Relaxed crystal structures

NaBO2 (Cmc21), relaxed in r2SCAN:
{"group": "Cmc2_1", "cell": {"a": 3.325, "b": 12.503, "c": 4.328}, "sites": [["Na", "4a", 0, 0.169, 0], ["B", "4a", 0, 0.4434, 0.0092], ["O", "4a", 0, 0.3448, 0.1126], ["O", "4a", 0, 0.4621, 0.6863]]}
